Relaxed crystal structures

Sc3Pt4Zn (P4/mmm), relaxed in r2SCAN:
{"group": "P4/mmm", "cell": {"a": 3.367, "c": 11.837}, "sites": [["Sc", "1a", 0, 0, 0], ["Sc", "2g", 0, 0, 0.2624], ["Pt", "2h", 0.5, 0.5, 0.1286], ["Pt", "2h", 0.5, 0.5, 0.3842], ["Zn", "1b", 0, 0, 0.5]]}

ZnGa3Al4 (P4/mmm), relaxed in r2SCAN:
{"group": "P4/mmm", "cell": {"a": 2.882, "c": 15.601}, "sites": [["Ga", "1a", 0, 0, 0], ["Ga", "2g", 0, 0, 0.2525], ["Al", "2h", 0.5, 0.5, 0.1264], ["Al", "2h", 0.5, 0.5, 0.3804], ["Zn", "1b", 0, 0, 0.5]]}

Au4Cd3Zn (P4/mmm), relaxed in r2SCAN:
{"group": "P4/mmm", "cell": {"a": 3.227, "c": 13.845}, "sites": [["Cd", "1a", 0, 0, 0], ["Cd", "2g", 0, 0, 0.2601], ["Au", "2h", 0.5, 0.5, 0.1298], ["Au", "2h", 0.5, 0.5, 0.3931], ["Zn", "1b", 0, 0, 0.5]]}

Cu4Be3Zn (P4/mmm), relaxed in r2SCAN:
{"group": "P4/mmm", "cell": {"a": 2.667, "c": 11.552}, "sites": [["Be", "1a", 0, 0, 0], ["Be", "2g", 0, 0, 0.2315], ["Cu", "2h", 0.5, 0.5, 0.1169], ["Cu", "2h", 0.5, 0.5, 0.3483], ["Zn", "1b", 0, 0, 0.5]]}

Ag4Au3Zn (P4/mmm), relaxed in r2SCAN:
{"group": "P4/mmm", "cell": {"a": 5.7, "c": 4.172}, "sites": [["Zn", "1a", 0, 0, 0], ["Au", "1c", 0.5, 0.5, 0], ["Au", "2f", 0, 0.5, 0], ["Ag", "4k", 0.2455, 0.2455, 0.5]]}

Ag4ZnAl3 (P-6m2), relaxed in r2SCAN:
{"group": "P-6m2", "cell": {"a": 5.79, "c": 4.468}, "sites": [["Ag", "1a", 0, 0, 0], ["Al", "3j", 0.5013, 0.4987, 0], ["Zn", "1f", "2/3", "1/3", 0.5], ["Ag", "3k", 0.1704, 0.8296, 0.5]]}

Au4Hg3Zn (P4/mmm), relaxed in r2SCAN:
{"group": "P4/mmm", "cell": {"a": 3.102, "c": 15.474}, "sites": [["Hg", "1a", 0, 0, 0], ["Hg", "2g", 0, 0, 0.2626], ["Au", "2h", 0.5, 0.5, 0.1314], ["Au", "2h", 0.5, 0.5, 0.3987], ["Zn", "1b", 0, 0, 0.5]]}

Au4Cd3Zn (Im-3m), relaxed in r2SCAN:
{"group": "Im-3m", "cell": {"a": 6.614}, "sites": [["Zn", "2a", 0, 0, 0], ["Cd", "6b", 0, 0.5, 0.5], ["Au", "8c", 0.25, 0.25, 0.25]]}

Mg3Au4Zn (P4/mmm), relaxed in r2SCAN:
{"group": "P4/mmm", "cell": {"a": 3.263, "c": 12.773}, "sites": [["Mg", "1a", 0, 0, 0], ["Mg", "2g", 0, 0, 0.2562], ["Au", "2h", 0.5, 0.5, 0.1287], ["Au", "2h", 0.5, 0.5, 0.3833], ["Zn", "1b", 0, 0, 0.5]]}

Au4Cd3Zn (Pmma), relaxed in r2SCAN:
{"group": "Pmma", "cell": {"a": 6.606, "b": 3.104, "c": 14.065}, "sites": [["Au", "4i", 0.0208, 0, 0.1064], ["Au", "4i", 0.0221, 0, 0.6298], ["Cd", "2f", 0.25, 0.5, 0.2487], ["Cd", "2f", 0.25, 0.5, 0.4892], ["Cd", "2f", 0.25, 0.5, 0.7694], ["Zn", "2f", 0.25, 0.5, 0.9887]]}

Au4Cd3Zn (P4/mmm), relaxed in r2SCAN:
{"group": "P4/mmm", "cell": {"a": 6.761, "c": 3.163}, "sites": [["Au", "4j", 0.2674, 0.2674, 0], ["Cd", "1b", 0, 0, 0.5], ["Cd", "2e", 0, 0.5, 0.5], ["Zn", "1d", 0.5, 0.5, 0.5]]}

Au4Cd3Zn (P-3m1), relaxed in r2SCAN:
{"group": "P-3m1", "cell": {"a": 4.527, "c": 8.724}, "sites": [["Zn", "1a", 0, 0, 0], ["Cd", "1b", 0, 0, 0.5], ["Cd", "2d", "1/3", "2/3", 0.2505], ["Au", "2d", "1/3", "2/3", 0.9205], ["Au", "2d", "1/3", "2/3", 0.6022]]}

Au4Cd3Zn (Cmmm), relaxed in r2SCAN:
{"group": "Cmmm", "cell": {"a": 6.969, "b": 13.274, "c": 3.115}, "sites": [["Au", "8p", 0.2203, 0.1181, 0], ["Cd", "2c", 0.5, 0, 0.5], ["Cd", "4j", 0, 0.2651, 0.5], ["Zn", "2d", 0, 0, 0.5]]}
